Relaxed structures from a DFT study of these cases:
- Sn on Ga's site with added H near the interface of amorphous HfO2 on amorphous InGaZnO4
- Sn on Ga's site near the interface of amorphous HfO2 on amorphous InGaZnO4

They can include metastable forms and reference structures, such as a clean host or a free molecule. Learned potentials proposed many of the starting structures, and made any amorphous part.

A periodic cell (Ga19HHf40In20O160SnZn20), relaxed in r2SCAN:
261
Lattice="11 0 0 0 11 0 0 0 26.3517" pbc="T T T"
O 7.86 1.042 0.035
O 6.042 8.415 0.101
In 1.72 9.334 0.216
O 5.163 0.101 0.448
O 4.372 5.718 0.431
Ga 0.875 4.364 0.727
O 3.424 8.275 0.656
In 9.49 2.212 0.861
O 10.378 5.632 0.914
Zn 5.209 2.04 0.971
O 0.199 7.996 1.109
O 7.629 9.797 1.524
Zn 6.967 7.534 1.598
O 7.174 5.46 1.685
In 4.815 9.583 1.804
In 9.698 9.599 1.821
O 0.735 10.339 1.806
In 1.871 1.075 1.894
Zn 7.247 0.62 2.023
O 0.771 2.893 2.013
O 1.834 5.402 1.995
O 3.651 2.179 2.185
In 3.627 6.613 2.204
O 6.644 2.469 2.267
Ga 8.98 5.556 2.257
O 8.771 7.49 2.318
Ga 0.638 6.809 2.469
O 9.232 0.935 2.639
O 9.224 3.717 2.667
Zn 6.153 4.223 2.844
O 5.338 7.767 2.773
O 3.187 10.464 2.821
Zn 2.914 3.79 2.902
O 1.974 7.867 3.123
O 5.828 10.916 3.351
O 4.491 4.881 3.45
Ga 1.584 9.65 3.565
Zn 4.202 0.963 3.7
O 10.457 6.003 3.676
Zn 8.113 2.459 3.789
In 0.078 3.892 3.815
O 10.36 9.345 3.863
O 1.241 0.636 4.078
O 7.663 5.998 4.55
In 9.1 7.677 4.508
In 10.201 0.43 4.57
O 1.972 4.017 4.606
In 5.767 7.158 4.734
Ga 6.805 10.397 4.787
O 3.652 6.791 4.915
O 7.229 8.663 4.911
O 6.738 3.229 4.987
O 8.167 0.649 5.213
O 10.219 2.652 5.227
O 3.735 1.775 5.381
O 2.068 9.442 5.442
In 3.645 4.78 5.565
Ga 7.232 4.759 5.862
In 2.046 0.661 6.096
Zn 5.437 2.123 6.074
Ga 2.976 7.972 6.092
O 5.943 0.051 6.29
O 5.617 5.578 6.295
O 9.61 8.457 6.499
O 0.004 10.874 6.479
O 4.726 8.415 6.718
Zn 0.501 8.932 6.767
H 9.107 9.262 6.758
Ga 10.666 2.958 6.988
Ga 7.747 0.926 7.068
Sn 9.796 6.119 7.318
O 1.728 7.355 7.297
O 8.234 4.712 7.401
Ga 4.882 10.093 7.459
O 3.306 4.49 7.604
O 1.058 1.882 7.662
O 6.461 2.159 7.714
O 0.111 4.557 7.734
Zn 5.556 6.918 7.725
O 3.16 10.71 7.711
O 9.197 2.072 7.779
O 8.492 10.481 7.971
Zn 1.754 5.568 8.157
In 10.418 0.367 8.466
O 7.209 7.239 8.668
O 0.631 9.532 8.834
In 7.8 3.381 8.947
O 5.779 10.371 9.017
Zn 2.026 2.3 9.213
Ga 4.224 4.506 9.289
O 4.527 6.419 9.275
O 10.285 6.689 9.339
In 7.565 9.16 9.272
Ga 2.408 10.012 9.277
Zn 5.496 1.341 9.44
O 3.945 2.652 9.579
O 6.097 4.436 10.042
O 3.659 8.882 9.997
O 2.42 5.383 10.149
Ga 10.912 8.329 10.08
O 2.164 0.457 10.324
O 7.173 1.898 10.297
O 10.097 0.911 10.423
O 8.995 3.942 10.62
In 6.349 6.557 10.554
Ga 3.171 7.125 10.57
O 9.283 9.052 10.601
Ga 9.647 5.664 10.752
O 1.346 2.74 10.992
O 1.414 7.91 11.084
O 6.495 8.74 11.095
Ga 4.925 9.799 11.122
O 5.06 0.622 11.301
In 8.326 0.613 11.392
Zn 0.654 0.596 11.584
In 3.409 1.813 11.598
O 8.204 6.422 11.604
Zn 6.783 3.316 11.712
Ga 1.714 4.397 11.673
O 0 5.194 11.91
O 4.564 6.724 11.893
O 3.503 3.889 12.174
In 9.877 3.214 12.453
In 8.591 8.417 12.55
O 0.273 9.932 12.575
O 4.228 9.374 12.793
O 7.933 2.139 12.902
Ga 4.482 5.202 12.895
Ga 1.062 8.312 12.97
O 8.079 10.467 13.052
O 10.776 1.534 13.211
O 6.205 4.507 13.156
O 2.656 0.986 13.345
O 2.015 6.67 13.448
O 10.396 7.468 13.367
Zn 5.522 8.21 13.493
O 1.174 3.9 13.604
Zn 7.774 5.763 13.709
O 7.225 7.59 13.839
O 9.391 4.581 13.994
Zn 10.268 10.693 13.971
Hf 0.221 5.709 14.134
Zn 3.292 10.292 14.165
Hf 1.435 2.1 14.47
Hf 7.429 0.956 14.64
O 4.266 5.501 14.722
O 1.853 8.838 14.739
O 5.661 2.245 15.069
Hf 2.99 7.114 15.269
O 4.711 8.197 15.324
Hf 5.68 4.223 15.403
O 8.975 10.872 15.411
O 0.676 0.303 15.525
O 8.435 2.348 15.731
O 7.349 5.194 15.685
O 6.091 10.818 15.723
O 2.883 2.606 15.843
O 1.647 5.639 15.835
O 0.1 2.786 15.933
O 10.197 6.008 15.915
O 3.358 10.712 16.066
Hf 9.191 4.258 16.203
Hf 4.521 1.254 16.52
Hf 10.012 1.153 16.587
Hf 1.308 9.721 16.714
Hf 5.834 9.032 16.774
O 7.514 8.047 16.92
O 2.401 7.841 17.136
O 10.803 8.254 17.128
O 5.378 4.27 17.335
Hf 0.597 6.405 17.449
Hf 1.763 3.348 17.472
O 10.881 4.331 17.655
O 10.476 10.595 17.834
O 5.087 7.396 17.911
O 5.846 1.462 18.031
O 8.306 4.608 17.97
Hf 6.744 6.099 18.144
Hf 9.036 8.752 18.132
O 9.329 1.981 18.308
O 3.464 2.272 18.259
O 2.246 10.254 18.349
O 5.097 9.913 18.523
O 1.022 1.967 18.642
O 2.11 5.137 18.554
O 7.953 10.398 18.56
Hf 3.541 8.49 19.006
Hf 5.208 3.209 19.147
O 8.115 7.177 19.189
Hf 9.822 3.785 19.311
O 10.585 6.118 19.32
Hf 9.657 0.422 19.644
Hf 6.3 0.245 19.742
Hf 2.551 0.837 19.673
O 5.842 5.282 19.697
O 1.659 7.764 19.681
O 9.971 8.912 19.975
O 6.836 2.496 20.151
O 4.55 1.269 20.365
Hf 1.384 5.759 20.374
O 0.502 0.166 20.608
O 8.635 4.784 20.555
O 2.986 9.918 20.609
O 0.426 4.025 20.72
O 4.259 7.589 20.653
O 9.677 2.205 20.773
O 4.151 3.83 20.78
O 8.096 0.17 20.92
Hf 9.257 6.704 20.909
Hf 0.791 9.118 21.031
O 2.26 1.993 21.369
O 5.972 9.921 21.439
Hf 4.671 5.716 21.584
Hf 7.519 3.534 21.723
O 0.162 7.022 21.749
O 7.886 7.828 21.846
Hf 0.374 2.233 21.868
O 2.546 5.931 21.986
Hf 4.172 9.221 22.247
Hf 4.11 2.334 22.31
O 6.512 5.201 22.281
Hf 7.887 9.778 22.386
O 2.072 8.686 22.598
O 10.061 9.553 22.561
O 4.011 0.223 22.826
O 6.142 2.411 22.856
O 8.965 5.672 22.872
O 5.083 7.384 23.087
O 4.148 4.29 23.203
O 8.675 2.921 23.269
O 0.606 0.816 23.446
Hf 1.523 6.963 23.448
O 0.381 3.398 23.515
Hf 7.244 6.724 23.552
O 8.501 0.119 23.995
O 7.253 8.756 24.111
O 3.243 2.126 24.279
Hf 9.681 4.428 24.346
Hf 10.385 10.428 24.359
O 6.104 0.3 24.545
O 3.947 9.266 24.502
Hf 7.276 1.999 24.573
O 0.092 6.022 24.61
O 2.948 6.337 24.695
Hf 4.104 0.245 24.851
O 5.888 5.837 24.881
O 0.599 8.634 24.873
Hf 1.187 2.076 25
Hf 3.998 4.354 25.17
O 8.477 6.333 25.275
Hf 4.573 7.419 25.31
O 8.248 3.587 25.647
O 5.565 3.058 25.693
Hf 7.256 10.026 25.772
O 10.758 0.84 25.902
O 10.748 3.377 25.932
Hf 10.145 7.279 25.864
O 9.289 9.258 25.892
O 2.26 3.693 26.015
O 2.361 0.403 26.092
Zn 6.882 4.861 26.232

A periodic cell (Ga19HHf40In20O160SnZn20, charge +1, net moment 1 μB), relaxed in r2SCAN:
261
Lattice="11 0 0 0 11 0 0 0 26.3517" pbc="T T T"
O 7.867 1.025 0.028
O 6.04 8.409 0.096
In 1.732 9.327 0.223
O 5.183 0.088 0.446
O 4.385 5.711 0.437
Ga 0.899 4.36 0.724
O 3.434 8.269 0.676
In 9.489 2.194 0.835
O 10.405 5.615 0.879
Zn 5.222 2.022 0.958
O 0.2 8.002 1.123
Zn 6.937 7.444 1.53
O 7.637 9.786 1.528
O 7.159 5.397 1.665
In 4.851 9.57 1.803
In 9.717 9.644 1.795
In 1.9 1.078 1.88
O 0.77 10.328 1.85
Zn 7.258 0.603 2.025
O 0.837 2.909 2.033
O 1.84 5.419 1.995
O 3.682 2.182 2.192
Ga 8.986 5.501 2.151
In 3.64 6.606 2.205
O 8.757 7.429 2.195
O 6.663 2.444 2.26
Ga 0.656 6.82 2.477
O 9.257 0.919 2.624
O 9.247 3.692 2.619
Zn 6.108 4.178 2.817
O 5.369 7.752 2.78
O 3.231 10.486 2.816
Zn 2.896 3.778 2.906
O 1.985 7.874 3.151
O 5.852 10.888 3.368
O 4.48 4.876 3.46
Ga 1.674 9.67 3.567
Zn 4.247 0.976 3.702
O 10.446 6.006 3.656
Zn 8.139 2.455 3.775
In 0.072 3.894 3.804
O 10.249 9.338 3.884
O 1.233 0.643 4.092
In 9.062 7.637 4.327
In 10.2 0.42 4.572
O 1.953 4.02 4.615
O 7.663 6.001 4.574
In 5.775 7.168 4.746
Ga 6.84 10.379 4.795
O 3.671 6.807 4.925
O 6.72 3.189 4.953
O 7.285 8.647 5.001
O 8.18 0.647 5.22
O 10.149 2.688 5.208
O 3.736 1.805 5.374
O 2.137 9.491 5.433
In 3.618 4.79 5.566
Ga 7.18 4.717 5.805
In 2.033 0.732 6.089
Zn 5.438 2.107 6.08
Ga 3.013 8.005 6.089
O 5.95 0.049 6.282
O 5.604 5.559 6.307
O 9.731 7.97 6.522
O 0.012 10.819 6.5
O 4.766 8.412 6.75
H 9.103 8.691 6.759
Zn 0.565 8.96 6.809
Ga 10.543 3.137 6.959
Ga 7.741 0.901 7.072
O 1.751 7.451 7.306
O 8.174 4.686 7.356
O 10.875 4.905 7.48
Ga 4.872 10.112 7.451
O 0.968 2.042 7.597
O 3.203 4.583 7.606
O 6.457 2.144 7.725
Zn 5.623 6.903 7.726
O 3.153 10.757 7.704
O 9.168 2.115 7.78
Sn 9.321 6.305 7.791
O 8.525 10.439 7.938
Zn 1.628 5.655 8.089
In 10.409 0.434 8.447
O 7.463 7.209 8.536
O 0.597 9.58 8.892
In 7.769 3.368 8.988
O 5.787 10.381 8.999
Zn 1.992 2.352 9.16
Ga 4.16 4.557 9.274
O 4.61 6.456 9.281
In 7.555 9.195 9.291
Ga 2.393 10.05 9.261
Zn 5.474 1.363 9.428
O 3.917 2.693 9.533
O 10.32 6.805 9.507
O 3.631 8.905 9.972
O 6.096 4.437 10.051
O 2.421 5.439 10.117
O 2.117 0.511 10.279
O 7.151 1.893 10.334
Ga 10.914 8.502 10.26
O 10.076 0.947 10.417
O 9.057 3.99 10.58
In 6.329 6.512 10.64
Ga 3.164 7.161 10.579
O 9.215 9.134 10.68
O 1.325 2.797 10.947
Ga 9.666 5.706 10.878
O 6.428 8.666 11.006
O 1.438 7.943 11.149
Ga 4.903 9.797 11.105
O 4.998 0.624 11.246
In 8.33 0.589 11.41
Zn 0.64 0.62 11.571
In 3.368 1.837 11.56
O 8.191 6.455 11.649
Ga 1.726 4.428 11.663
Zn 6.724 3.27 11.755
O 4.527 6.725 11.909
O 0.037 5.219 11.96
O 3.506 3.909 12.137
In 9.871 3.2 12.443
O 0.221 9.899 12.514
In 8.598 8.444 12.647
O 4.241 9.392 12.79
O 7.95 2.136 12.903
Ga 4.451 5.211 12.925
Ga 1.075 8.308 13.02
O 7.89 10.452 13.038
O 6.183 4.515 13.149
O 10.8 1.531 13.192
O 2.635 0.984 13.309
O 10.401 7.466 13.397
O 2.024 6.656 13.482
Zn 5.521 8.247 13.527
O 1.206 3.893 13.612
Zn 7.768 5.752 13.744
O 7.204 7.58 13.867
O 9.402 4.571 13.987
Zn 10.369 10.703 13.994
Hf 0.24 5.685 14.164
Zn 3.303 10.311 14.166
Hf 1.458 2.107 14.481
Hf 7.416 0.925 14.633
O 4.265 5.494 14.749
O 1.858 8.848 14.735
O 5.654 2.228 15.064
Hf 2.996 7.109 15.295
O 4.705 8.205 15.34
Hf 5.675 4.202 15.418
O 8.999 10.857 15.35
O 0.684 0.292 15.51
O 8.431 2.324 15.73
O 7.353 5.162 15.678
O 6.096 10.803 15.742
O 2.899 2.608 15.848
O 0.098 2.771 15.928
O 1.654 5.624 15.856
O 10.196 5.986 15.927
O 3.349 10.721 16.061
Hf 9.192 4.233 16.21
Hf 4.53 1.242 16.534
Hf 10.004 1.141 16.572
Hf 1.307 9.717 16.732
Hf 5.848 9.016 16.797
O 7.52 8.013 16.929
O 2.397 7.842 17.142
O 10.805 8.239 17.129
O 5.385 4.258 17.345
Hf 1.775 3.343 17.487
Hf 0.594 6.392 17.464
O 10.888 4.314 17.661
O 10.49 10.586 17.813
O 5.089 7.383 17.919
O 5.859 1.453 18.039
O 8.309 4.594 17.971
Hf 9.041 8.731 18.139
Hf 6.753 6.087 18.159
O 9.337 1.964 18.298
O 3.474 2.26 18.264
O 2.253 10.25 18.355
O 5.101 9.906 18.528
O 7.958 10.38 18.541
O 2.116 5.128 18.565
O 1.032 1.965 18.657
Hf 3.545 8.482 19.018
Hf 5.217 3.197 19.158
O 8.122 7.166 19.205
Hf 9.83 3.762 19.314
O 10.59 6.111 19.325
Hf 9.675 0.401 19.639
Hf 6.312 0.237 19.745
Hf 2.56 0.83 19.683
O 5.85 5.271 19.709
O 1.665 7.754 19.687
O 9.982 8.929 19.97
O 6.846 2.488 20.16
O 4.561 1.262 20.372
Hf 1.389 5.75 20.384
O 0.517 0.156 20.61
O 8.643 4.767 20.554
O 2.997 9.909 20.613
O 0.426 4.018 20.73
O 4.267 7.581 20.662
O 9.695 2.182 20.762
O 4.156 3.821 20.786
O 8.11 0.151 20.908
Hf 9.263 6.681 20.921
Hf 0.798 9.111 21.037
O 2.269 1.985 21.379
O 5.982 9.913 21.444
Hf 4.676 5.707 21.589
Hf 7.522 3.536 21.729
O 0.166 7.013 21.753
Hf 0.381 2.224 21.871
O 7.897 7.815 21.853
O 2.553 5.924 21.993
Hf 4.119 2.324 22.314
O 6.516 5.199 22.289
Hf 4.179 9.213 22.252
Hf 7.895 9.765 22.382
O 2.079 8.68 22.603
O 10.074 9.54 22.563
O 4.018 0.213 22.831
O 6.153 2.403 22.863
O 8.968 5.654 22.876
O 5.086 7.383 23.098
O 4.154 4.28 23.204
O 8.698 2.91 23.254
O 0.616 0.808 23.453
O 0.397 3.39 23.522
Hf 1.528 6.957 23.452
Hf 7.253 6.717 23.564
O 8.514 0.121 23.985
O 7.27 8.751 24.114
O 3.258 2.117 24.289
Hf 9.701 4.418 24.344
Hf 10.397 10.417 24.355
O 6.115 0.285 24.539
O 3.942 9.258 24.514
Hf 7.307 1.969 24.551
O 0.092 6.024 24.607
O 2.948 6.322 24.704
Hf 4.117 0.234 24.852
O 5.891 5.83 24.882
O 0.608 8.63 24.884
Hf 1.201 2.064 25.003
Hf 4.003 4.346 25.168
O 8.482 6.334 25.281
Hf 4.57 7.407 25.307
O 8.268 3.564 25.635
O 5.58 3.06 25.699
Hf 7.262 10.015 25.774
O 10.778 0.817 25.918
O 10.769 3.357 25.939
Hf 10.147 7.279 25.871
O 9.3 9.265 25.895
O 2.275 3.681 26.019
O 2.376 0.395 26.106
Zn 6.849 4.786 26.212

A periodic cell (Ga19HHf40In20O160SnZn20, charge +2), relaxed in r2SCAN:
261
Lattice="11 0 0 0 11 0 0 0 26.3517" pbc="T T T"
O 7.892 1.103 0.048
O 6.034 8.463 0.093
In 1.732 9.351 0.231
O 5.191 0.1 0.448
O 3.453 8.252 0.615
Ga 0.851 4.373 0.668
O 4.463 5.218 0.764
O 10.364 5.646 0.829
Zn 5.118 2.015 0.93
In 9.6 2.139 0.861
O 0.21 7.99 1.114
O 7.668 9.827 1.506
O 7.233 5.602 1.601
Zn 6.99 7.641 1.592
In 9.717 9.541 1.833
In 4.814 9.615 1.82
In 1.884 1.084 1.914
O 0.698 2.852 1.936
O 1.815 5.418 1.937
O 0.744 10.332 1.853
Zn 7.209 0.665 1.996
Zn 5.764 4.412 2.115
In 3.607 6.639 2.13
O 3.626 2.216 2.228
O 6.462 2.589 2.248
Ga 9.012 5.611 2.206
O 8.783 7.538 2.344
O 9.249 3.776 2.532
Ga 0.658 6.819 2.494
O 9.121 1.051 2.731
O 5.315 7.773 2.748
Zn 2.965 3.896 2.857
O 3.218 10.514 2.866
O 2.01 7.88 3.112
O 5.883 10.961 3.352
Zn 7.964 2.708 3.47
O 4.565 4.952 3.551
O 10.445 5.987 3.635
Ga 1.639 9.663 3.595
Zn 4.27 1.042 3.756
In 0.043 3.853 3.761
O 10.283 9.351 3.924
O 1.19 0.63 4.094
O 1.927 4.083 4.511
In 9.038 7.676 4.492
In 10.139 0.433 4.564
O 7.683 5.941 4.563
In 5.707 6.973 4.644
Ga 6.691 10.317 4.871
O 3.612 6.759 5.031
O 7.122 8.564 4.983
O 7.235 2.952 5.238
O 10.228 2.671 5.267
O 3.588 1.944 5.391
O 8.2 0.283 5.479
O 2.089 9.444 5.457
In 3.58 4.712 5.577
Ga 7.235 4.689 5.807
O 5.528 0.015 6.108
In 1.98 0.637 6.087
Ga 2.983 7.985 6.175
O 5.614 5.412 6.3
Ga 7.839 1.734 6.528
Zn 5.025 1.919 6.514
O 9.828 7.688 6.466
O 10.979 10.796 6.499
Zn 0.405 8.872 6.809
O 4.724 8.317 6.865
Ga 10.662 3.192 6.981
H 8.569 10.143 7.087
O 8.2 4.746 7.399
O 1.751 7.5 7.445
Ga 4.837 10.026 7.475
O 0.977 2.01 7.629
O 3.167 4.521 7.623
O 10.896 4.927 7.563
O 6.43 2.201 7.7
O 9.184 2.219 7.747
Zn 5.642 6.8 7.694
O 3.134 10.753 7.73
Sn 9.352 6.333 7.784
O 8.677 10.264 8.044
Zn 1.656 5.686 8.13
In 10.409 0.472 8.421
O 7.489 7.129 8.529
O 0.558 9.608 8.916
O 5.848 10.341 8.95
In 7.774 3.402 9.043
Zn 2.062 2.285 9.154
Ga 4.155 4.511 9.282
O 4.638 6.384 9.277
In 7.537 9.091 9.3
Ga 2.363 9.997 9.257
Zn 5.561 1.273 9.438
O 3.986 2.63 9.494
O 10.261 6.848 9.512
O 3.636 8.868 9.953
O 6.117 4.391 10.092
O 2.429 5.411 10.119
O 2.165 0.462 10.298
O 7.196 1.866 10.325
Ga 10.883 8.554 10.289
O 10.077 0.972 10.387
O 9.107 4.006 10.556
Ga 3.157 7.134 10.569
In 6.319 6.457 10.668
O 9.17 9.165 10.72
O 1.37 2.754 10.925
Ga 9.687 5.725 10.893
O 6.396 8.605 10.998
O 1.42 7.925 11.123
Ga 4.884 9.744 11.117
O 5.044 0.566 11.245
In 8.36 0.536 11.402
Zn 0.656 0.642 11.535
In 3.413 1.787 11.552
Ga 1.741 4.382 11.658
O 8.194 6.444 11.656
Zn 6.703 3.211 11.779
O 0.059 5.199 11.947
O 4.511 6.695 11.904
O 3.547 3.871 12.084
In 9.86 3.186 12.426
O 0.227 9.892 12.467
In 8.591 8.433 12.683
O 4.21 9.345 12.788
O 7.967 2.11 12.883
Ga 4.443 5.179 12.922
Ga 1.084 8.299 12.999
O 7.851 10.432 13.031
O 6.183 4.497 13.142
O 10.826 1.532 13.162
O 2.673 0.974 13.311
O 10.406 7.454 13.368
O 2.029 6.653 13.47
Zn 5.508 8.215 13.527
O 1.255 3.891 13.588
Zn 7.772 5.728 13.731
O 7.19 7.552 13.873
O 9.418 4.557 13.967
Zn 10.417 10.702 13.974
Hf 0.256 5.67 14.148
Zn 3.306 10.292 14.169
Hf 1.486 2.104 14.464
Hf 7.428 0.907 14.622
O 4.265 5.48 14.738
O 1.848 8.84 14.723
O 5.67 2.221 15.05
Hf 2.997 7.099 15.284
O 4.702 8.197 15.337
O 9.03 10.854 15.315
Hf 5.68 4.193 15.412
O 0.704 0.29 15.492
O 8.45 2.316 15.708
O 7.364 5.143 15.655
O 6.109 10.793 15.732
O 2.921 2.611 15.828
O 1.663 5.608 15.846
O 0.121 2.774 15.901
O 10.206 5.979 15.903
O 3.36 10.709 16.058
Hf 9.199 4.228 16.198
Hf 10.024 1.145 16.549
Hf 4.541 1.234 16.516
Hf 1.304 9.707 16.722
Hf 5.851 9.01 16.788
O 7.525 8.011 16.927
O 2.394 7.833 17.13
O 10.804 8.23 17.124
O 5.398 4.271 17.34
Hf 1.785 3.348 17.464
Hf 0.6 6.384 17.453
O 10.895 4.313 17.642
O 10.492 10.584 17.798
O 5.091 7.38 17.909
O 5.869 1.457 18.016
O 8.319 4.61 17.957
Hf 9.047 8.728 18.136
O 3.483 2.263 18.238
Hf 6.762 6.09 18.156
O 9.352 1.981 18.265
O 2.254 10.239 18.342
O 5.107 9.908 18.516
O 7.971 10.386 18.538
O 1.043 1.954 18.62
O 2.12 5.128 18.556
Hf 3.549 8.475 18.997
Hf 5.22 3.197 19.137
O 8.125 7.169 19.203
Hf 9.838 3.786 19.304
O 10.605 6.098 19.324
Hf 9.675 0.424 19.608
Hf 2.567 0.836 19.648
Hf 6.324 0.247 19.725
O 5.87 5.266 19.712
O 1.676 7.751 19.685
O 9.993 8.874 19.972
O 6.858 2.493 20.131
O 4.569 1.282 20.342
Hf 1.404 5.745 20.384
O 0.503 0.152 20.594
O 8.655 4.79 20.551
O 4.272 7.583 20.637
O 2.995 9.923 20.598
O 9.698 2.196 20.724
O 0.443 4.013 20.716
O 4.138 3.844 20.756
O 8.125 0.161 20.901
Hf 9.287 6.713 20.91
Hf 0.804 9.101 21.033
O 2.271 1.981 21.341
O 5.992 9.933 21.418
Hf 4.685 5.71 21.562
Hf 7.523 3.541 21.699
Hf 0.384 2.199 21.836
O 0.196 7.01 21.763
O 7.904 7.841 21.853
O 2.573 5.917 22.009
Hf 4.183 9.272 22.203
Hf 4.112 2.359 22.281
O 6.514 5.214 22.299
Hf 7.9 9.799 22.386
O 2.099 8.672 22.595
O 10.072 9.532 22.561
O 4.045 0.268 22.801
O 6.149 2.422 22.825
O 8.969 5.684 22.861
O 5.071 7.423 23.061
O 8.71 2.882 23.197
O 4.176 4.303 23.205
O 0.615 0.804 23.434
O 0.408 3.379 23.478
Hf 7.25 6.749 23.514
Hf 1.591 6.946 23.464
O 8.525 0.099 24.012
O 7.193 8.774 24.099
O 3.211 2.139 24.238
Hf 9.725 4.391 24.254
Hf 10.413 10.408 24.347
O 3.96 9.349 24.446
O 6.139 0.3 24.534
Hf 7.266 2.034 24.552
O 0.122 6.009 24.565
Hf 4.145 0.329 24.828
O 3.017 6.373 24.828
O 5.825 5.899 24.934
O 0.648 8.63 24.878
Hf 1.202 2.074 24.976
Hf 4.041 4.329 25.181
O 8.467 6.455 25.237
Hf 4.617 7.581 25.175
O 8.205 3.674 25.502
O 5.504 2.902 25.588
Hf 10.194 7.283 25.823
Hf 7.299 10.052 25.756
O 10.814 0.799 25.916
O 10.72 3.359 25.879
O 9.316 9.251 25.876
O 2.237 3.712 25.959
O 2.413 0.405 26.114
Zn 7.118 5.112 26.114
